Relaxed structures: Cmce Ga(111) on P63/mmc Ru(10-11)

3 cells of Ga(111) on 6 of Ru(10-11), with [11-2] along [01-1-1]; the film is strained by +2.5% and −1.2% in the plane and −0.3% along its normal. The learned potential PET-MAD placed the film on the substrate, for up to three pairs of terminations. DFT then relaxed up to 6 Å on each side of the interface, with the rest of the substrate held and the rest of the film rigid, and the same atoms of each slab alone.

The interface (Ga48Ru72), relaxed in r2SCAN+rVV10:
120
Lattice="-4.0487 4.8653 0 -8.0975 -9.7305 0 0 0 34.56" pbc="T T F"
Ru -10.798 -5.038 6.727
Ru -8.099 -5.038 6.727
Ru -5.4 -5.038 6.727
Ru -6.749 -0.173 6.727
Ru -4.05 -0.173 6.727
Ru -1.351 -0.173 6.727
Ru -9.447 -7.259 7.012
Ru -6.748 -7.259 7.012
Ru -8.098 -2.393 7.012
Ru -5.398 -2.393 7.012
Ru -2.699 -2.393 7.012
Ru -4.049 2.472 7.012
Ru -8.1 -8.813 8.683
Ru -9.449 -3.947 8.683
Ru -6.75 -3.947 8.683
Ru -4.051 -3.947 8.683
Ru -5.4 0.918 8.683
Ru -2.701 0.918 8.683
Ru -10.797 -6.187 8.988
Ru -8.098 -6.187 8.988
Ru -5.399 -6.187 8.988
Ru -6.748 -1.321 8.988
Ru -4.049 -1.321 8.988
Ru -1.35 -1.321 8.988
Ru -9.448 -7.674 10.737
Ru -6.749 -7.674 10.737
Ru -8.098 -2.809 10.737
Ru -5.399 -2.809 10.737
Ru -2.7 -2.809 10.737
Ru -4.049 2.057 10.737
Ru -9.448 -5.054 11.074
Ru -6.748 -5.054 11.074
Ru -8.098 -0.189 11.074
Ru -5.399 -0.188 11.074
Ru -2.7 -0.189 11.074
Ru -4.049 4.677 11.074
Ru -8.101 -6.551 12.769
Ru -9.448 -1.682 12.77
Ru -6.747 -1.683 12.772
Ru -4.047 -1.684 12.777
Ru -5.4 3.175 12.777
Ru -2.702 3.177 12.775
Ru -10.801 -3.932 13.097
Ru -8.1 -3.931 13.097
Ru -5.397 -3.929 13.099
Ru -6.747 0.935 13.105
Ru -4.049 0.933 13.104
Ru -1.353 0.929 13.104
Ru -9.452 -5.392 14.793
Ru -6.753 -5.394 14.801
Ru -8.097 -0.524 14.808
Ru -5.399 -0.529 14.823
Ru -2.703 -0.539 14.825
Ru -4.046 4.325 14.807
Ru -8.11 -7.661 15.162
Ru -9.452 -2.784 15.167
Ru -6.746 -2.789 15.167
Ru -4.04 -2.79 15.176
Ru -5.396 2.075 15.191
Ru -2.699 2.065 15.184
Ru -10.801 -4.321 16.823
Ru -8.111 -4.319 16.834
Ru -5.405 -4.325 16.834
Ru -1.345 0.525 16.843
Ru -6.744 0.535 16.854
Ru -4.044 0.525 16.873
Ru -9.451 -6.551 17.14
Ru -6.77 -6.552 17.15
Ru -8.104 -1.698 17.148
Ru -5.395 -1.713 17.162
Ru -2.691 -1.713 17.21
Ru -4.039 3.168 17.182
Ga -8.106 -8.098 18.736
Ga -4.074 -3.271 18.829
Ga -9.475 -3.212 18.784
Ga -6.776 -3.236 18.767
Ga -5.375 1.596 18.825
Ga -2.679 1.622 18.773
Ga -5.407 -5.555 19.11
Ga -6.739 -0.713 19.125
Ga -10.762 -5.524 19.155
Ga -8.1 -5.535 19.185
Ga -3.999 -0.736 19.205
Ga -1.295 -0.739 19.256
Ga -1.518 1.434 21.047
Ga -9.514 -2.089 21.248
Ga -5.489 -0.165 21.276
Ga -5.055 -4.099 21.352
Ga -7.522 -3.673 21.403
Ga -9.255 -5.695 21.537
Ga -5.301 2.413 21.466
Ga -11.814 -5.25 21.699
Ga -3.634 -1.922 21.871
Ga -7.492 -7.468 22.51
Ga -7.451 -0.982 22.55
Ga -3.348 0.761 22.584
Ga -8.369 -5.248 23.952
Ga -4.321 -3.626 23.952
Ga -4.32 2.861 23.952
Ga -8.264 -9.011 24.378
Ga -8.264 -2.524 24.378
Ga -4.215 -0.902 24.378
Ga -6.547 -6.853 25.063
Ga -6.547 -0.366 25.063
Ga -2.498 1.256 25.063
Ga -10.371 -5.841 25.275
Ga -6.322 -4.219 25.275
Ga -2.273 -2.598 25.275
Ga -7.279 -8.722 26.776
Ga -7.279 -2.236 26.776
Ga -3.23 -0.614 26.776
Ga -6.89 -5.47 27.66
Ga -6.89 1.018 27.66
Ga -2.841 2.639 27.66
Ga -9.326 -5.197 27.782
Ga -5.277 -3.576 27.782
Ga -9.446 -2.558 27.84
Ga -5.397 -0.936 27.84
Ga -1.349 0.686 27.84
Ga -5.277 2.911 27.782

The strained slab of Cmce Ga(111) alone (Ga48), relaxed in r2SCAN+rVV10:
48
Lattice="-4.0487 4.8653 0 -8.0975 -9.7305 0 0 0 22.4" pbc="T T F"
Ga -10.443 -5.323 6.646
Ga -6.394 -3.701 6.646
Ga -2.346 -2.079 6.646
Ga -6.455 -7.475 6.652
Ga -8.87 -7.227 6.704
Ga -4.822 -5.605 6.705
Ga -6.455 -0.988 6.652
Ga -2.406 0.634 6.652
Ga -4.822 0.882 6.705
Ga -8.566 -4.044 7.603
Ga -4.517 -2.422 7.603
Ga -4.517 4.065 7.603
Ga -9.453 -1.964 9.1
Ga -5.405 -0.342 9.1
Ga -1.356 1.28 9.1
Ga -9.258 -5.846 9.44
Ga -5.209 -4.224 9.44
Ga -5.209 2.263 9.44
Ga -11.617 -5.314 9.991
Ga -7.568 -3.692 9.991
Ga -3.519 -2.07 9.991
Ga -7.362 -7.466 10.465
Ga -7.362 -0.979 10.465
Ga -3.313 0.643 10.465
Ga -8.365 -5.332 11.948
Ga -4.316 -3.71 11.948
Ga -4.316 2.777 11.948
Ga -8.259 -9.095 12.375
Ga -8.259 -2.608 12.375
Ga -4.21 -0.986 12.375
Ga -6.542 -6.937 13.06
Ga -6.542 -0.45 13.06
Ga -2.493 1.171 13.06
Ga -10.366 -5.925 13.271
Ga -6.317 -4.303 13.271
Ga -2.268 -2.682 13.271
Ga -11.323 -3.941 14.773
Ga -7.274 -2.32 14.773
Ga -3.225 -0.698 14.773
Ga -6.885 -5.554 15.656
Ga -6.885 0.933 15.656
Ga -2.836 2.555 15.656
Ga -9.322 -5.282 15.778
Ga -5.273 -3.66 15.778
Ga -9.441 -2.642 15.836
Ga -5.393 -1.02 15.836
Ga -1.344 0.602 15.836
Ga -5.273 2.827 15.778
